Relaxed structures from a DFT study of Mo((CH3)3CN)2(C2H4)Cl adsorbed on Mo(110)

They can include metastable forms and reference structures, such as a clean host or a free molecule. Learned potentials proposed many of the starting structures, and made any amorphous part.

A slab (C10ClH22Mo101N2), relaxed in rev-vdW-DF2 with the first 50 atoms held:
136
Lattice="13.6343 0 0 -4.5448 12.8545 0 0 0 25" pbc="T T F"
Mo 0 0 6
Mo 2.727 0 6
Mo 5.454 0 6
Mo 8.181 0 6
Mo 10.907 0 6
Mo -0.909 2.571 6
Mo 1.818 2.571 6
Mo 4.545 2.571 6
Mo 7.272 2.571 6
Mo 9.998 2.571 6
Mo -1.818 5.142 6
Mo 0.909 5.142 6
Mo 3.636 5.142 6
Mo 6.363 5.142 6
Mo 9.089 5.142 6
Mo -2.727 7.713 6
Mo 0 7.713 6
Mo 2.727 7.713 6
Mo 5.454 7.713 6
Mo 8.181 7.713 6
Mo -3.636 10.284 6
Mo -0.909 10.284 6
Mo 1.818 10.284 6
Mo 4.545 10.284 6
Mo 7.272 10.284 6
Mo 0.909 1.286 8.226
Mo 3.636 1.286 8.226
Mo 6.363 1.286 8.226
Mo 9.089 1.286 8.226
Mo 11.816 1.286 8.226
Mo 0 3.856 8.226
Mo 2.727 3.856 8.226
Mo 5.454 3.856 8.226
Mo 8.181 3.856 8.226
Mo 10.907 3.856 8.226
Mo -0.909 6.427 8.226
Mo 1.818 6.427 8.226
Mo 4.545 6.427 8.226
Mo 7.272 6.427 8.226
Mo 9.999 6.427 8.226
Mo -1.818 8.998 8.226
Mo 0.909 8.998 8.226
Mo 3.636 8.998 8.226
Mo 6.363 8.998 8.226
Mo 9.089 8.998 8.226
Mo -2.727 11.569 8.226
Mo 0 11.569 8.226
Mo 2.727 11.569 8.226
Mo 5.454 11.569 8.226
Mo 8.181 11.569 8.226
Mo 2.723 0.01 10.447
Mo 8.183 0.013 10.448
Mo 1.837 2.603 10.413
Mo 3.657 5.156 10.447
Mo 5.446 7.686 10.443
Mo 1.807 10.291 10.448
Mo 7.251 10.258 10.422
Mo 0.91 12.851 10.446
Mo 10.034 2.548 10.485
Mo -0.896 2.575 10.462
Mo 4.55 2.578 10.458
Mo 7.28 2.568 10.453
Mo 0.916 5.148 10.47
Mo 6.37 5.135 10.456
Mo 9.1 5.135 10.454
Mo 11.814 5.134 10.456
Mo -2.72 7.718 10.451
Mo -0.011 7.717 10.452
Mo 2.722 7.714 10.464
Mo 8.178 7.703 10.46
Mo -0.94 10.307 10.479
Mo 4.537 10.273 10.462
Mo 9.974 10.285 10.461
Mo 6.366 12.825 10.452
Mo 9.086 12.837 10.481
Mo 0.972 1.346 12.536
Mo 3.702 1.256 12.549
Mo 6.391 1.285 12.592
Mo 9.086 1.294 12.61
Mo 2.763 3.84 12.605
Mo -0.036 3.92 12.601
Mo 5.452 3.861 12.601
Mo 8.173 3.859 12.581
Mo 10.9 3.863 12.637
Mo -0.901 6.448 12.596
Mo 4.554 6.432 12.587
Mo 7.28 6.429 12.602
Mo 10.015 6.412 12.589
Mo 1.822 6.453 12.585
Mo -1.808 9.008 12.615
Mo 0.893 9.009 12.587
Mo 3.614 8.999 12.578
Mo 6.384 8.968 12.6
Mo 9.148 8.951 12.563
Mo 0.019 11.568 12.612
Mo 2.716 11.568 12.592
Mo 5.385 11.582 12.583
Mo 8.105 11.456 12.681
Mo 11.833 1.273 12.853
Mo -2.737 11.622 12.892
C 6.575 10.59 14.308
Cl 1.293 3.031 14.567
H 6.331 9.516 14.615
Mo 9.062 12.829 14.641
H 5.676 11.173 14.68
N 12.092 1.276 14.829
N -2.832 11.892 14.87
H 10.509 3.539 14.968
C 7.812 11.038 15.067
H -0.097 11.615 15.148
H 9.447 1.332 15.389
H -1.504 9.576 15.382
H 8.455 10.193 15.351
H 12.186 3.899 15.548
H 3.894 0.343 15.781
C 11.245 3.385 15.791
C 11.465 1.883 16.012
H 7.499 11.575 15.99
C -0.646 12.113 15.974
C -2.07 11.56 16.08
C -2.022 10.033 16.244
C 10.11 1.203 16.264
H -3.035 9.607 16.301
H 10.232 0.122 16.438
H 10.803 3.859 16.682
H -0.078 11.919 16.898
H 9.61 1.644 17.14
H -0.277 2.164 17.064
H 1.727 0.432 17.189
C 12.38 1.686 17.233
H -1.472 9.759 17.157
C -2.774 12.19 17.293
H 12.537 0.614 17.436
H -3.8 11.796 17.392
H 11.931 2.129 18.135
H -2.24 11.959 18.227

A slab (C10ClH22Mo101N2), relaxed in rev-vdW-DF2 with the first 50 atoms held:
136
Lattice="13.6343 0 0 -4.5448 12.8545 0 0 0 25" pbc="T T F"
Mo 0 0 6
Mo 2.727 0 6
Mo 5.454 0 6
Mo 8.181 0 6
Mo 10.907 0 6
Mo -0.909 2.571 6
Mo 1.818 2.571 6
Mo 4.545 2.571 6
Mo 7.272 2.571 6
Mo 9.998 2.571 6
Mo -1.818 5.142 6
Mo 0.909 5.142 6
Mo 3.636 5.142 6
Mo 6.363 5.142 6
Mo 9.089 5.142 6
Mo -2.727 7.713 6
Mo 0 7.713 6
Mo 2.727 7.713 6
Mo 5.454 7.713 6
Mo 8.181 7.713 6
Mo -3.636 10.284 6
Mo -0.909 10.284 6
Mo 1.818 10.284 6
Mo 4.545 10.284 6
Mo 7.272 10.284 6
Mo 0.909 1.286 8.226
Mo 3.636 1.286 8.226
Mo 6.363 1.286 8.226
Mo 9.089 1.286 8.226
Mo 11.816 1.286 8.226
Mo 0 3.856 8.226
Mo 2.727 3.856 8.226
Mo 5.454 3.856 8.226
Mo 8.181 3.856 8.226
Mo 10.907 3.856 8.226
Mo -0.909 6.427 8.226
Mo 1.818 6.427 8.226
Mo 4.545 6.427 8.226
Mo 7.272 6.427 8.226
Mo 9.999 6.427 8.226
Mo -1.818 8.998 8.226
Mo 0.909 8.998 8.226
Mo 3.636 8.998 8.226
Mo 6.363 8.998 8.226
Mo 9.089 8.998 8.226
Mo -2.727 11.569 8.226
Mo 0 11.569 8.226
Mo 2.727 11.569 8.226
Mo 5.454 11.569 8.226
Mo 8.181 11.569 8.226
Mo -0.001 0.02 10.429
Mo 1.844 2.591 10.442
Mo 7.283 2.561 10.448
Mo 9.098 5.144 10.443
Mo 5.426 7.686 10.438
Mo 7.249 10.252 10.421
Mo 2.697 0.016 10.494
Mo -0.873 2.564 10.454
Mo 4.552 2.565 10.453
Mo 10.024 2.551 10.475
Mo 3.639 5.15 10.462
Mo 6.366 5.132 10.453
Mo 11.809 5.137 10.454
Mo 0.906 5.156 10.455
Mo -2.726 7.723 10.453
Mo -0.008 7.72 10.454
Mo 2.719 7.722 10.46
Mo 8.184 7.718 10.455
Mo -0.926 10.296 10.465
Mo 1.819 10.292 10.456
Mo 4.539 10.278 10.47
Mo 9.991 10.3 10.469
Mo 3.646 12.848 10.466
Mo 6.364 12.834 10.46
Mo 0.901 12.851 10.453
Mo -0.01 3.899 12.545
Mo 3.692 1.272 12.609
Mo 6.371 1.286 12.579
Mo 9.07 1.308 12.631
Mo 2.747 3.886 12.558
Mo 5.476 3.861 12.585
Mo 8.179 3.872 12.574
Mo 10.897 3.883 12.593
Mo -0.911 6.449 12.597
Mo 4.542 6.44 12.581
Mo 7.279 6.379 12.582
Mo 9.993 6.434 12.593
Mo 1.804 6.467 12.583
Mo 6.361 8.947 12.578
Mo -1.825 8.99 12.591
Mo 0.902 9.006 12.6
Mo 3.633 9.007 12.596
Mo 9.068 8.959 12.605
Mo 0.008 11.554 12.581
Mo 2.719 11.566 12.606
Mo 5.445 11.604 12.628
Mo 8.13 11.556 12.627
Mo -2.776 11.533 12.724
Mo 11.817 1.303 12.823
Mo 0.988 1.361 12.78
C 7.594 9.673 14.366
C 7.163 11.101 14.543
H 6.762 8.945 14.658
H 6.046 11.189 14.725
Mo 13.399 0.206 14.772
N 11.747 1.269 14.811
N 1.189 1.528 14.751
H 9.11 2.121 14.772
H 2.809 3.887 14.828
H 3.926 1.744 14.885
H 8.459 9.362 14.985
H 10.843 3.792 15.251
Cl -3.09 11.295 15.283
H 9.242 0.409 15.386
H 1.148 4.109 15.5
H 7.552 11.566 15.507
C 9.432 1.468 15.623
C 2.122 3.628 15.67
C 3.381 1.465 15.818
C 1.989 2.112 15.837
H 3.322 0.371 15.89
C 10.911 1.719 15.936
C 11.148 3.221 16.15
H 12.211 3.435 16.332
H 8.781 1.755 16.465
H 4.004 1.851 16.641
H 2.593 4.082 16.557
H 10.555 3.598 16.998
H 6.449 12.73 17.109
C 11.267 0.936 17.213
C 1.319 1.821 17.19
H 1.158 0.738 17.32
H 0.355 2.345 17.264
H 12.341 1.004 17.44
H 1.955 2.164 18.019
H 10.72 1.338 18.079

A slab (C10ClH22Mo101N2), relaxed in rev-vdW-DF2 with the first 50 atoms held:
136
Lattice="13.6343 0 0 -4.5448 12.8545 0 0 0 25" pbc="T T F"
Mo 0 0 6
Mo 2.727 0 6
Mo 5.454 0 6
Mo 8.181 0 6
Mo 10.907 0 6
Mo -0.909 2.571 6
Mo 1.818 2.571 6
Mo 4.545 2.571 6
Mo 7.272 2.571 6
Mo 9.998 2.571 6
Mo -1.818 5.142 6
Mo 0.909 5.142 6
Mo 3.636 5.142 6
Mo 6.363 5.142 6
Mo 9.089 5.142 6
Mo -2.727 7.713 6
Mo 0 7.713 6
Mo 2.727 7.713 6
Mo 5.454 7.713 6
Mo 8.181 7.713 6
Mo -3.636 10.284 6
Mo -0.909 10.284 6
Mo 1.818 10.284 6
Mo 4.545 10.284 6
Mo 7.272 10.284 6
Mo 0.909 1.286 8.226
Mo 3.636 1.286 8.226
Mo 6.363 1.286 8.226
Mo 9.089 1.286 8.226
Mo 11.816 1.286 8.226
Mo 0 3.856 8.226
Mo 2.727 3.856 8.226
Mo 5.454 3.856 8.226
Mo 8.181 3.856 8.226
Mo 10.907 3.856 8.226
Mo -0.909 6.427 8.226
Mo 1.818 6.427 8.226
Mo 4.545 6.427 8.226
Mo 7.272 6.427 8.226
Mo 9.999 6.427 8.226
Mo -1.818 8.998 8.226
Mo 0.909 8.998 8.226
Mo 3.636 8.998 8.226
Mo 6.363 8.998 8.226
Mo 9.089 8.998 8.226
Mo -2.727 11.569 8.226
Mo 0 11.569 8.226
Mo 2.727 11.569 8.226
Mo 5.454 11.569 8.226
Mo 8.181 11.569 8.226
Mo 8.169 0.006 10.448
Mo 1.798 2.539 10.413
Mo -1.817 5.147 10.447
Mo 0.916 5.133 10.448
Mo 9.088 5.131 10.448
Mo 5.471 7.742 10.422
Mo 1.809 10.277 10.449
Mo 7.295 10.299 10.444
Mo 9.07 12.84 10.447
Mo 5.454 0.005 10.455
Mo 10.901 0.002 10.46
Mo 4.532 2.563 10.461
Mo 7.237 2.589 10.481
Mo 9.99 2.575 10.454
Mo 12.719 2.564 10.459
Mo 3.647 5.155 10.483
Mo 6.356 5.168 10.452
Mo -2.715 7.707 10.454
Mo 0.035 7.689 10.483
Mo 2.754 7.717 10.459
Mo 8.193 7.721 10.461
Mo -3.626 10.283 10.46
Mo -0.9 10.279 10.451
Mo 4.551 10.291 10.461
Mo -1.825 12.848 10.47
Mo 2.668 3.786 12.536
Mo -0.065 3.882 12.549
Mo 3.674 1.218 12.601
Mo 0.874 1.302 12.607
Mo 6.367 1.27 12.629
Mo 9.093 1.297 12.582
Mo 11.822 1.282 12.602
Mo 8.19 3.846 12.611
Mo 10.887 3.854 12.596
Mo -0.924 6.434 12.625
Mo 7.343 6.398 12.557
Mo 10.016 6.42 12.595
Mo -1.814 8.988 12.588
Mo 0.904 8.985 12.612
Mo 6.395 8.991 12.602
Mo 9.087 8.988 12.605
Mo 3.593 9.053 12.587
Mo -2.731 11.538 12.582
Mo -0.002 11.542 12.593
Mo 2.72 11.581 12.586
Mo 5.445 11.594 12.575
Mo 8.177 11.56 12.587
Mo 4.638 6.536 12.682
Mo 5.448 3.871 12.849
Mo 1.831 6.367 12.886
C 4.926 8.267 14.31
Cl 2.35 2.11 14.572
Mo 3.711 5.133 14.636
H 5.856 8.858 14.616
H 4.076 8.918 14.681
N 5.207 3.849 14.834
N 1.94 6.075 14.85
H 6.672 1.506 15.008
H -0.75 6.676 15.051
C 4.918 6.952 15.07
H 7.87 3.644 15.331
H 5.929 6.641 15.368
H 0.903 8.482 15.506
H 5.001 1.256 15.644
H -0.433 4.977 15.562
C 5.971 1.731 15.845
C -0.313 6.034 15.847
C 5.837 3.248 16.017
H 4.292 7.063 15.982
C 1.163 6.39 16.057
C 7.232 3.864 16.206
H 7.176 4.956 16.322
C 1.289 7.893 16.355
H 2.34 8.179 16.519
H 6.416 1.268 16.741
H -0.901 6.223 16.759
H 1.639 4.493 17.026
H 3.962 3.121 17.129
H 7.723 3.439 17.096
C 1.712 5.572 17.237
C 4.969 3.549 17.25
H 0.711 8.159 17.254
H 4.881 4.638 17.402
H 2.767 5.825 17.434
H 5.415 3.124 18.162
H 1.148 5.779 18.159

A slab (C10ClH22Mo101N2), relaxed in rev-vdW-DF2 with the first 50 atoms held:
136
Lattice="13.6343 0 0 -4.5448 12.8545 0 0 0 25" pbc="T T F"
Mo 0 0 6
Mo 2.727 0 6
Mo 5.454 0 6
Mo 8.181 0 6
Mo 10.907 0 6
Mo -0.909 2.571 6
Mo 1.818 2.571 6
Mo 4.545 2.571 6
Mo 7.272 2.571 6
Mo 9.998 2.571 6
Mo -1.818 5.142 6
Mo 0.909 5.142 6
Mo 3.636 5.142 6
Mo 6.363 5.142 6
Mo 9.089 5.142 6
Mo -2.727 7.713 6
Mo 0 7.713 6
Mo 2.727 7.713 6
Mo 5.454 7.713 6
Mo 8.181 7.713 6
Mo -3.636 10.284 6
Mo -0.909 10.284 6
Mo 1.818 10.284 6
Mo 4.545 10.284 6
Mo 7.272 10.284 6
Mo 0.909 1.286 8.226
Mo 3.636 1.286 8.226
Mo 6.363 1.286 8.226
Mo 9.089 1.286 8.226
Mo 11.816 1.286 8.226
Mo 0 3.856 8.226
Mo 2.727 3.856 8.226
Mo 5.454 3.856 8.226
Mo 8.181 3.856 8.226
Mo 10.907 3.856 8.226
Mo -0.909 6.427 8.226
Mo 1.818 6.427 8.226
Mo 4.545 6.427 8.226
Mo 7.272 6.427 8.226
Mo 9.999 6.427 8.226
Mo -1.818 8.998 8.226
Mo 0.909 8.998 8.226
Mo 3.636 8.998 8.226
Mo 6.363 8.998 8.226
Mo 9.089 8.998 8.226
Mo -2.727 11.569 8.226
Mo 0 11.569 8.226
Mo 2.727 11.569 8.226
Mo 5.454 11.569 8.226
Mo 8.181 11.569 8.226
Mo 2.734 0.005 10.446
Mo 5.442 0.012 10.45
Mo 12.702 2.539 10.422
Mo 0.925 5.137 10.437
Mo 2.741 7.744 10.44
Mo -3.626 10.286 10.446
Mo 6.336 12.832 10.441
Mo 8.172 0.005 10.459
Mo 1.798 2.574 10.46
Mo 4.51 2.592 10.482
Mo 7.264 2.58 10.453
Mo 9.995 2.575 10.467
Mo -1.794 5.128 10.481
Mo 6.353 5.134 10.454
Mo 9.095 5.142 10.459
Mo 3.604 5.169 10.465
Mo -2.709 7.703 10.458
Mo 0.031 7.695 10.486
Mo 5.465 7.709 10.452
Mo 8.188 7.705 10.451
Mo -0.907 10.275 10.453
Mo 1.814 10.295 10.454
Mo 4.553 10.292 10.459
Mo 7.28 10.278 10.459
Mo 9.088 12.85 10.455
Mo 3.674 9.034 12.545
Mo 0.918 1.238 12.568
Mo 3.647 1.283 12.635
Mo 6.371 1.295 12.578
Mo 9.08 1.293 12.603
Mo 11.793 1.269 12.576
Mo 5.458 3.858 12.598
Mo 8.158 3.864 12.601
Mo 10.846 3.893 12.602
Mo 4.578 6.42 12.561
Mo 7.277 6.434 12.601
Mo 9.984 6.438 12.586
Mo -1.829 9.007 12.569
Mo 6.397 8.997 12.584
Mo 9.1 8.989 12.599
Mo 0.894 9.071 12.606
Mo 8.19 11.526 12.575
Mo -2.736 11.561 12.595
Mo -0.009 11.591 12.575
Mo 2.73 11.608 12.58
Mo 5.466 11.584 12.587
Mo -0.078 3.797 12.69
Mo -0.884 6.404 12.702
Mo 1.881 6.545 12.78
Mo 2.667 3.859 12.857
C -0.479 1.984 14.314
H 12.258 1.318 14.583
N 1.951 6.822 14.738
H 0.39 1.487 14.813
H 4.302 1.668 14.829
C -0.715 3.389 14.775
N 2.53 3.79 14.847
Mo 1.049 5.084 14.78
H 1.5 9.537 14.772
H 3.849 8.916 14.889
H 11.877 3.609 15.068
Cl -1.098 6.406 15.202
H 2.657 1.127 15.388
H 5.178 3.9 15.386
C 3.555 1.702 15.661
H -0.119 3.62 15.713
H 4.38 7.409 15.694
H 0.222 8.657 15.719
C 1.274 8.968 15.709
C 2.223 7.768 15.83
C 3.675 8.251 15.765
C 3.217 3.161 15.99
C 4.515 3.933 16.27
H 4.043 1.198 16.511
H 4.308 4.99 16.49
H 1.442 9.694 16.521
H 3.928 8.858 16.649
H 1.413 2.554 17.061
H 5.059 3.491 17.119
C 2.304 3.179 17.228
C 1.989 7.08 17.187
H 2.711 6.264 17.338
H 0.965 6.678 17.251
H 1.977 4.202 17.469
H 2.115 7.798 18.011
H 2.833 2.784 18.109
